Relaxed structures: Cc Cu2SiSe3(010) on P-4m2 AlGaAs2(112) [zincblende (110)]

2 cells of Cu2SiSe3(010) on 2 of AlGaAs2(112), with [101] along [11-1]; the film is strained by +4.6% and +2.9% in the plane and −2.7% along its normal. The learned potential PET-MAD placed the film on the substrate, for up to three pairs of terminations. DFT then relaxed up to 6 Å on each side of the interface, with the rest of the substrate held and the rest of the film rigid, and the same atoms of each slab alone.

The interface (22 Al, 44 As, 32 Cu, 22 Ga, 48 Se and 16 Si atoms), relaxed in r2SCAN+rVV10:
184
Lattice="0 8.0066 0 -11.3021 0 0 0 0 57.6" pbc="T T F"
As -7.258 1.961 7.21
As -1.607 1.961 7.21
As -7.23 5.956 7.219
As -1.579 5.956 7.219
Ga -6.07 3.949 7.896
Ga -0.419 3.949 7.896
Al -6.07 7.971 7.884
Al -0.419 7.971 7.884
Al -8.463 5.964 9.344
Al -2.811 5.964 9.344
Ga -8.463 1.949 9.369
Ga -2.812 1.949 9.369
As -9.878 3.96 9.468
As -4.227 3.96 9.468
As -9.885 7.957 9.454
As -4.234 7.957 9.454
As -7.082 1.963 11.436
As -1.431 1.963 11.436
As -7.097 5.951 11.417
As -1.446 5.951 11.417
Al -5.661 3.962 11.464
Al -0.01 3.962 11.464
Ga -5.672 7.954 11.462
Ga -0.021 7.954 11.462
Al -8.477 1.95 13.445
Al -2.825 1.95 13.445
As -9.889 3.95 13.443
As -4.238 3.95 13.443
Ga -8.477 5.953 13.445
Ga -2.825 5.953 13.445
As -9.889 7.957 13.447
As -4.238 7.957 13.447
As -7.064 1.955 15.444
As -1.413 1.955 15.444
Ga -5.651 3.959 15.446
Ga 0 3.959 15.446
As -7.064 5.963 15.448
As -1.413 5.963 15.448
Al -5.651 7.962 15.446
Al 0 7.962 15.446
Ga -8.477 1.965 17.448
Ga -2.825 1.965 17.448
Al -8.477 5.968 17.448
Al -2.825 5.968 17.448
As -9.889 7.968 17.446
As -4.238 7.968 17.446
As -9.889 3.969 17.45
As -4.238 3.969 17.45
Al -5.651 3.974 19.45
Al 0 3.974 19.45
As -7.064 5.973 19.447
As -1.413 5.973 19.447
Ga -5.651 7.977 19.45
Ga 0 7.977 19.45
As -7.064 1.974 19.452
As -1.413 1.974 19.452
As -9.889 3.979 21.449
As -4.238 3.979 21.449
Al -8.477 1.98 21.451
Al -2.825 1.98 21.451
Ga -8.477 5.983 21.451
Ga -2.825 5.983 21.451
As -9.889 7.987 21.453
As -4.238 7.987 21.453
As -7.062 1.967 23.441
Ga -5.654 3.967 23.446
As -1.415 5.981 23.445
Al -11.3 7.973 23.45
As -1.41 1.972 23.458
Ga -0.001 3.982 23.454
As -7.063 5.976 23.461
Al -5.649 7.98 23.451
Ga -2.848 1.974 25.446
As -4.242 3.991 25.448
Al -8.495 5.966 25.449
As -9.875 7.991 25.439
As -4.229 7.952 25.449
Ga -8.433 1.977 25.471
As -9.893 3.952 25.462
Al -2.784 5.964 25.473
Ga -5.708 0.089 27.394
Al -5.67 3.87 27.43
Al -0.024 4.058 27.446
Ga -0.05 7.849 27.382
As -7.17 1.989 27.532
As -1.397 1.958 27.473
As -1.509 5.949 27.524
As -7.043 5.968 27.475
Si -2.867 1.952 29.348
Se -4.259 0.039 29.431
Cu -8.568 1.941 29.407
Se -4.236 3.888 29.413
Se -9.892 4.044 29.441
Si -8.517 5.987 29.35
Cu -2.917 5.985 29.401
Se -9.906 7.894 29.411
Se -1.52 1.952 31.188
Se -7.173 5.97 31.192
Cu -5.814 3.983 31.279
Cu -0.189 3.981 31.306
Cu -5.828 7.993 31.308
Cu -0.155 7.971 31.283
Se -7.187 1.989 31.365
Se -1.539 5.989 31.364
Se -9.945 0.018 33.17
Si -8.559 1.834 33.171
Cu -2.902 2.044 33.152
Se -9.911 3.908 33.195
Se -4.298 4.024 33.166
Si -2.909 5.838 33.171
Cu -8.56 6.035 33.155
Se -4.255 7.913 33.198
Se -7.08 1.911 35.04
Se -1.429 5.914 35.04
Cu -0.071 0.048 35.086
Se -1.47 2.034 35.09
Si -0.083 3.846 35.081
Cu -5.722 4.051 35.086
Se -7.121 6.037 35.09
Si -5.734 7.849 35.081
Cu -8.631 1.996 36.929
Se -10.003 3.987 36.885
Cu -2.98 5.999 36.929
Se -4.352 7.991 36.885
Cu -2.978 1.996 36.996
Se -4.353 3.986 37.046
Cu -8.629 5.999 36.996
Se -10.004 7.989 37.046
Cu -5.727 0.047 38.84
Se -7.123 2.033 38.836
Cu -0.076 4.05 38.84
Se -1.472 6.036 38.836
Se -1.428 1.909 38.89
Si -5.735 3.846 38.851
Se -7.079 5.912 38.89
Si -0.084 7.849 38.851
Se -4.255 3.912 40.723
Se -9.906 7.915 40.723
Se -4.295 0.032 40.774
Si -2.909 1.844 40.765
Cu -8.548 2.05 40.77
Se -9.946 4.035 40.774
Si -8.56 5.848 40.765
Cu -2.897 6.053 40.77
Se -1.526 1.986 42.569
Cu -5.806 3.998 42.612
Se -7.177 5.989 42.569
Cu -0.155 8.001 42.612
Se -7.178 1.984 42.729
Cu -0.152 3.997 42.68
Se -1.527 5.987 42.729
Cu -5.804 8.001 42.68
Se -9.948 0.032 44.52
Si -8.561 1.844 44.535
Cu -2.902 2.048 44.524
Se -4.297 4.035 44.52
Si -2.909 5.848 44.535
Cu -8.553 6.051 44.524
Se -9.905 3.911 44.574
Se -4.254 7.914 44.574
Se -7.07 1.903 46.395
Se -1.45 2.041 46.42
Se -1.419 5.906 46.395
Se -7.101 6.044 46.42
Cu -0.033 0.078 46.546
Si -0.057 3.852 46.46
Cu -5.684 4.081 46.546
Si -5.708 7.855 46.46
Se -9.979 3.99 48.245
Se -4.328 7.993 48.245
Cu -8.598 1.978 48.319
Cu -2.947 5.982 48.319
Cu -2.837 1.952 48.407
Cu -8.488 5.955 48.407
Se -4.259 3.935 48.475
Se -9.91 7.938 48.475
Si -6.183 3.945 49.621
Cu -0.643 3.893 49.581
Cu -6.294 7.896 49.581
Si -0.531 7.948 49.621
Se -7.167 2.053 50.279
Se -1.516 6.057 50.279
Se -1.481 1.802 50.404
Se -7.132 5.806 50.404

The strained slab of Cc Cu2SiSe3(010) alone (32 Cu, 48 Se and 16 Si atoms), relaxed in r2SCAN+rVV10:
96
Lattice="0 8.0066 0 -11.3021 0 0 0 0 34.56" pbc="T T F"
Se -4.294 3.814 6.702
Se -9.945 7.819 6.702
Se -4.327 0.049 6.802
Se -9.978 4.053 6.801
Cu -9.099 1.912 7.472
Si -3.361 1.945 7.526
Si -9.013 5.949 7.526
Cu -3.449 5.914 7.472
Se -1.4 1.922 8.622
Se -7.052 5.927 8.623
Cu -5.675 3.921 8.673
Cu -0.12 3.986 8.743
Cu -0.023 7.922 8.673
Cu -5.77 7.991 8.743
Se -7.15 1.972 8.84
Se -1.499 5.975 8.84
Cu -2.854 2.051 10.526
Cu -8.505 6.053 10.527
Si -8.523 1.825 10.637
Si -2.872 5.829 10.637
Se -9.919 0.015 10.661
Se -9.884 3.884 10.689
Se -4.268 4.018 10.661
Se -4.233 7.887 10.689
Se -7.071 1.901 12.514
Se -1.42 5.904 12.514
Cu -0.062 0.038 12.561
Se -1.46 2.024 12.565
Si -0.074 3.836 12.556
Cu -5.713 4.041 12.561
Se -7.111 6.027 12.565
Si -5.725 7.84 12.556
Cu -8.622 1.986 14.403
Se -9.993 3.978 14.36
Cu -2.971 5.989 14.403
Se -4.342 7.981 14.36
Cu -2.969 1.986 14.471
Se -4.343 3.976 14.52
Cu -8.62 5.989 14.471
Se -9.994 7.979 14.52
Cu -5.718 0.037 16.315
Se -7.113 2.023 16.311
Si -5.726 3.836 16.325
Cu -0.067 4.04 16.315
Se -1.462 6.027 16.311
Si -0.075 7.839 16.325
Se -1.419 1.899 16.365
Se -7.07 5.902 16.365
Se -4.286 0.022 18.248
Si -2.899 1.835 18.239
Cu -8.538 2.04 18.244
Se -4.245 3.902 18.198
Se -9.937 4.026 18.248
Si -8.55 5.838 18.239
Cu -2.887 6.043 18.244
Se -9.896 7.906 18.198
Se -1.517 1.976 20.043
Se -7.168 5.979 20.043
Cu -5.796 3.988 20.087
Cu -0.145 7.991 20.087
Se -7.169 1.974 20.204
Cu -0.143 3.987 20.154
Se -1.518 5.978 20.204
Cu -5.794 7.991 20.154
Se -9.939 0.022 21.994
Si -8.551 1.835 22.009
Cu -2.892 2.038 21.998
Se -9.896 3.901 22.048
Se -4.288 4.025 21.994
Si -2.9 5.838 22.009
Cu -8.543 6.042 21.998
Se -4.245 7.904 22.048
Se -7.061 1.893 23.869
Se -1.44 2.031 23.894
Si -0.048 3.842 23.935
Se -1.41 5.896 23.869
Se -7.091 6.034 23.894
Si -5.699 7.845 23.935
Cu -0.024 0.068 24.021
Cu -5.675 4.071 24.021
Se -9.97 3.98 25.719
Se -4.319 7.983 25.719
Cu -8.589 1.969 25.793
Cu -2.938 5.972 25.793
Cu -2.827 1.942 25.882
Se -4.25 3.925 25.949
Cu -8.478 5.945 25.882
Se -9.901 7.928 25.949
Si -6.173 3.935 27.095
Cu -0.633 3.883 27.056
Cu -6.284 7.887 27.056
Si -0.522 7.939 27.095
Se -7.158 2.043 27.753
Se -1.507 6.047 27.753
Se -1.471 1.793 27.878
Se -7.122 5.796 27.878
